Relaxed structures from a DFT study of cyclo[CH2CH2CH2CH2CH2CH2] adsorbed on Si-terminated Mo3Si(110)

They can include metastable forms and reference structures, such as a clean host or a free molecule. Learned potentials proposed many of the starting structures, and made any amorphous part.

A slab (C6H12Mo48Si24), relaxed in rev-vdW-DF2 with the first 32 atoms held:
90
Lattice="11.9807 0 0 -3.9936 11.2955 0 0 0 25" pbc="T T F"
Si 5.99 0 6
Si 9.984 1.412 6
Si 1.997 2.824 6
Si 5.99 4.236 6
Si -1.997 5.648 6
Si 1.997 7.06 6
Si 5.99 8.472 6
Si -1.997 9.884 6
Mo 0.499 0.706 6.865
Mo 3.494 0.706 6.865
Mo -0.499 3.53 6.865
Mo 8.486 3.53 6.865
Mo 4.493 6.354 6.865
Mo 7.488 6.354 6.865
Mo 0.499 9.178 6.865
Mo 3.494 9.178 6.865
Mo 7.987 0.706 7.729
Mo 5.99 2.118 7.729
Mo 3.994 3.53 7.729
Mo 1.997 4.942 7.729
Mo 0 6.354 7.729
Mo -1.997 7.766 7.729
Mo 7.987 9.178 7.729
Mo 5.99 10.589 7.729
Mo 1.498 2.118 8.594
Mo 10.483 2.118 8.594
Mo 6.489 4.942 8.594
Mo 9.485 4.942 8.594
Mo 2.496 7.766 8.594
Mo 5.491 7.766 8.594
Mo -1.498 10.589 8.594
Mo 1.498 10.589 8.594
Si 0.01 0.014 9.437
Si 3.982 1.398 9.438
Si 7.996 2.837 9.438
Si -0.009 4.221 9.438
Si 4 5.657 9.442
Si 7.978 7.046 9.436
Si 0.01 8.484 9.438
Si 3.984 9.87 9.436
Mo 9.425 0.62 10.318
Mo 6.55 0.79 10.318
Mo 5.427 3.448 10.314
Mo 2.557 3.616 10.324
Mo 1.442 6.266 10.314
Mo -1.438 6.439 10.318
Mo -2.557 9.092 10.318
Mo 6.55 9.262 10.317
Mo 1.996 0.705 11.163
Mo -0.001 2.116 11.163
Mo 9.982 3.528 11.162
Mo 7.987 4.942 11.161
Mo 5.989 6.354 11.159
Mo 3.995 7.764 11.159
Mo 1.997 9.178 11.161
Mo -0.001 10.587 11.162
Mo 4.444 2.048 12.096
Mo 7.535 2.177 12.107
Mo 0.449 4.872 12.096
Mo 3.545 5.013 12.143
Mo 8.439 7.7 12.105
Mo -0.459 7.83 12.107
Mo 4.447 10.523 12.105
Mo 7.535 10.656 12.104
Si 6.034 0.061 12.688
Si 9.939 1.347 12.689
Si 2.044 2.89 12.691
Si 5.953 4.164 12.673
Si -1.954 5.71 12.689
Si 1.941 7.001 12.674
Si 6.035 8.534 12.684
Si -2.043 9.819 12.689
H 3.819 5.403 14.465
H 6.208 6.358 14.891
H 4.114 7.959 14.891
C 3.713 5.266 15.58
H 5.542 4.099 15.684
H 3.048 4.397 15.709
H 2.11 6.729 15.679
C 6.025 6.205 15.972
C 4.016 7.743 15.973
C 5.102 4.997 16.153
C 3.09 6.537 16.151
H 7.009 6.007 16.428
H 6.067 8.341 16.376
H 3.569 8.642 16.428
C 5.406 7.478 16.559
H 5 4.767 17.23
H 2.892 6.379 17.228
H 5.324 7.371 17.656

A slab (C6H12Mo48Si24), relaxed in rev-vdW-DF2 with the first 32 atoms held:
90
Lattice="11.9807 0 0 -3.9936 11.2955 0 0 0 25" pbc="T T F"
Si 5.99 0 6
Si 9.984 1.412 6
Si 1.997 2.824 6
Si 5.99 4.236 6
Si -1.997 5.648 6
Si 1.997 7.06 6
Si 5.99 8.472 6
Si -1.997 9.884 6
Mo 0.499 0.706 6.865
Mo 3.494 0.706 6.865
Mo -0.499 3.53 6.865
Mo 8.486 3.53 6.865
Mo 4.493 6.354 6.865
Mo 7.488 6.354 6.865
Mo 0.499 9.178 6.865
Mo 3.494 9.178 6.865
Mo 7.987 0.706 7.729
Mo 5.99 2.118 7.729
Mo 3.994 3.53 7.729
Mo 1.997 4.942 7.729
Mo 0 6.354 7.729
Mo -1.997 7.766 7.729
Mo 7.987 9.178 7.729
Mo 5.99 10.589 7.729
Mo 1.498 2.118 8.594
Mo 10.483 2.118 8.594
Mo 6.489 4.942 8.594
Mo 9.485 4.942 8.594
Mo 2.496 7.766 8.594
Mo 5.491 7.766 8.594
Mo -1.498 10.589 8.594
Mo 1.498 10.589 8.594
Si 0.006 0.009 9.442
Si 3.984 1.399 9.436
Si 7.997 2.836 9.438
Si -0.009 4.223 9.436
Si 4.003 5.661 9.437
Si 7.976 7.046 9.438
Si 0.008 8.485 9.438
Si 3.984 9.868 9.438
Mo 9.429 0.618 10.314
Mo 6.549 0.791 10.318
Mo 5.43 3.444 10.318
Mo 2.556 3.614 10.317
Mo 1.438 6.268 10.318
Mo -1.437 6.438 10.318
Mo -2.56 9.096 10.314
Mo 6.551 9.264 10.324
Mo 1.995 0.706 11.159
Mo 0.001 2.116 11.159
Mo 9.984 3.53 11.161
Mo 7.986 4.939 11.162
Mo 5.989 6.352 11.162
Mo 3.993 7.764 11.162
Mo 1.995 9.175 11.162
Mo 0 10.59 11.161
Mo 4.445 2.053 12.105
Mo 7.528 2.182 12.107
Mo 0.453 4.875 12.105
Mo 3.541 5.008 12.104
Mo 8.437 7.695 12.096
Mo -0.452 7.825 12.107
Mo 4.443 10.519 12.096
Mo 7.538 10.659 12.144
Si 6.033 0.062 12.688
Si 9.928 1.352 12.673
Si 2.041 2.887 12.684
Si 5.944 4.171 12.689
Si -1.953 5.708 12.688
Si 1.952 6.994 12.689
Si 6.037 8.537 12.691
Si -2.034 9.811 12.673
H 7.802 11.015 14.461
H 2.135 0.829 14.89
H -0.062 2.285 14.895
C 7.707 10.865 15.575
H 10.001 0.917 15.686
H -2.369 9.826 15.671
H 7.103 9.952 15.7
C 1.963 0.662 15.971
C -0.147 2.06 15.976
C -2.869 10.688 16.146
C 10.993 0.793 16.154
H 2.958 0.532 16.427
H 1.859 2.796 16.381
H -0.654 2.924 16.434
C 1.259 1.888 16.561
H 10.811 0.617 17.23
H -2.954 10.446 17.222
H 1.184 1.772 17.659

A slab (C6H12Mo48Si24), relaxed in rev-vdW-DF2 with the first 32 atoms held:
90
Lattice="11.9807 0 0 -3.9936 11.2955 0 0 0 25" pbc="T T F"
Si 5.99 0 6
Si 9.984 1.412 6
Si 1.997 2.824 6
Si 5.99 4.236 6
Si -1.997 5.648 6
Si 1.997 7.06 6
Si 5.99 8.472 6
Si -1.997 9.884 6
Mo 0.499 0.706 6.865
Mo 3.494 0.706 6.865
Mo -0.499 3.53 6.865
Mo 8.486 3.53 6.865
Mo 4.493 6.354 6.865
Mo 7.488 6.354 6.865
Mo 0.499 9.178 6.865
Mo 3.494 9.178 6.865
Mo 7.987 0.706 7.729
Mo 5.99 2.118 7.729
Mo 3.994 3.53 7.729
Mo 1.997 4.942 7.729
Mo 0 6.354 7.729
Mo -1.997 7.766 7.729
Mo 7.987 9.178 7.729
Mo 5.99 10.589 7.729
Mo 1.498 2.118 8.594
Mo 10.483 2.118 8.594
Mo 6.489 4.942 8.594
Mo 9.485 4.942 8.594
Mo 2.496 7.766 8.594
Mo 5.491 7.766 8.594
Mo -1.498 10.589 8.594
Mo 1.498 10.589 8.594
Si 0.009 0.013 9.437
Si 3.982 1.398 9.438
Si 7.995 2.837 9.438
Si -0.009 4.22 9.438
Si 4 5.657 9.442
Si 7.978 7.046 9.436
Si 0.009 8.484 9.438
Si 3.984 9.87 9.436
Mo 9.424 0.62 10.318
Mo 6.55 0.79 10.318
Mo 5.427 3.448 10.314
Mo 2.557 3.616 10.323
Mo 1.442 6.266 10.313
Mo -1.439 6.439 10.318
Mo -2.557 9.092 10.318
Mo 6.549 9.262 10.317
Mo 1.995 0.704 11.162
Mo -0.001 2.116 11.162
Mo 9.981 3.528 11.162
Mo 7.987 4.942 11.161
Mo 5.988 6.354 11.159
Mo 3.994 7.764 11.159
Mo 1.997 9.178 11.161
Mo -0.001 10.587 11.162
Mo 4.443 2.047 12.096
Mo 7.534 2.177 12.107
Mo 0.449 4.872 12.095
Mo 3.543 5.012 12.144
Mo 8.438 7.701 12.105
Mo -0.459 7.83 12.107
Mo 4.446 10.523 12.105
Mo 7.534 10.656 12.104
Si 6.034 0.061 12.689
Si 9.938 1.347 12.689
Si 2.042 2.889 12.691
Si 5.952 4.164 12.675
Si -1.954 5.71 12.688
Si 1.94 7 12.672
Si 6.033 8.534 12.685
Si -2.043 9.819 12.689
H 3.775 5.362 14.462
H 6.06 6.526 14.903
H 3.831 7.93 14.901
C 3.676 5.208 15.575
H 5.604 4.214 15.68
H 3.093 4.28 15.693
H 1.943 6.513 15.676
C 5.889 6.354 15.983
C 3.746 7.7 15.981
C 5.081 5.064 16.153
C 2.935 6.412 16.151
H 6.885 6.246 16.442
H 5.731 8.482 16.398
H 3.215 8.55 16.438
C 5.152 7.561 16.573
H 4.996 4.819 17.229
H 2.75 6.23 17.226
H 5.075 7.44 17.669

A slab (C6H12Mo48Si24), relaxed in rev-vdW-DF2 with the first 32 atoms held:
90
Lattice="11.9807 0 0 -3.9936 11.2955 0 0 0 25" pbc="T T F"
Si 5.99 0 6
Si 9.984 1.412 6
Si 1.997 2.824 6
Si 5.99 4.236 6
Si -1.997 5.648 6
Si 1.997 7.06 6
Si 5.99 8.472 6
Si -1.997 9.884 6
Mo 0.499 0.706 6.865
Mo 3.494 0.706 6.865
Mo -0.499 3.53 6.865
Mo 8.486 3.53 6.865
Mo 4.493 6.354 6.865
Mo 7.488 6.354 6.865
Mo 0.499 9.178 6.865
Mo 3.494 9.178 6.865
Mo 7.987 0.706 7.729
Mo 5.99 2.118 7.729
Mo 3.994 3.53 7.729
Mo 1.997 4.942 7.729
Mo 0 6.354 7.729
Mo -1.997 7.766 7.729
Mo 7.987 9.178 7.729
Mo 5.99 10.589 7.729
Mo 1.498 2.118 8.594
Mo 10.483 2.118 8.594
Mo 6.489 4.942 8.594
Mo 9.485 4.942 8.594
Mo 2.496 7.766 8.594
Mo 5.491 7.766 8.594
Mo -1.498 10.589 8.594
Mo 1.498 10.589 8.594
Si 0.011 0.014 9.438
Si 3.984 1.398 9.437
Si 7.997 2.837 9.436
Si -0.01 4.224 9.438
Si 4.003 5.661 9.436
Si 7.981 7.051 9.442
Si 0.009 8.487 9.438
Si 3.985 9.871 9.438
Mo 9.424 0.622 10.318
Mo 6.549 0.792 10.318
Mo 5.431 3.445 10.317
Mo 2.556 3.615 10.318
Mo 1.438 6.269 10.318
Mo -1.442 6.441 10.315
Mo -2.557 9.091 10.324
Mo 6.553 9.26 10.313
Mo 1.998 0.707 11.163
Mo 0.001 2.121 11.162
Mo 9.983 3.53 11.161
Mo 7.986 4.943 11.159
Mo 5.992 6.354 11.158
Mo 3.993 7.765 11.161
Mo 1.998 9.18 11.162
Mo 0 10.591 11.163
Mo 4.446 2.052 12.104
Mo 7.533 2.184 12.105
Mo 0.458 4.878 12.107
Mo 3.541 5.007 12.105
Mo 8.435 7.696 12.143
Mo -0.45 7.835 12.097
Mo 4.445 10.53 12.107
Mo 7.536 10.66 12.096
Si 6.035 0.065 12.689
Si 9.939 1.351 12.688
Si 2.043 2.889 12.69
Si 5.945 4.174 12.683
Si -1.942 5.707 12.675
Si 1.954 6.998 12.689
Si 6.026 8.545 12.672
Si -2.044 9.818 12.692
H 8.133 7.314 14.47
H 7.86 4.758 14.9
H 5.746 6.335 14.883
C 8.227 7.456 15.585
H 9.845 6.012 15.701
H 8.881 8.332 15.718
H 6.383 8.602 15.671
C 7.948 4.977 15.982
C 5.922 6.492 15.965
C 6.83 7.712 16.147
C 8.86 6.193 16.165
H 8.403 4.084 16.443
H 5.901 4.357 16.374
H 4.933 6.681 16.415
C 6.551 5.228 16.559
H 9.047 6.357 17.243
H 6.922 7.946 17.224
H 6.626 5.34 17.657
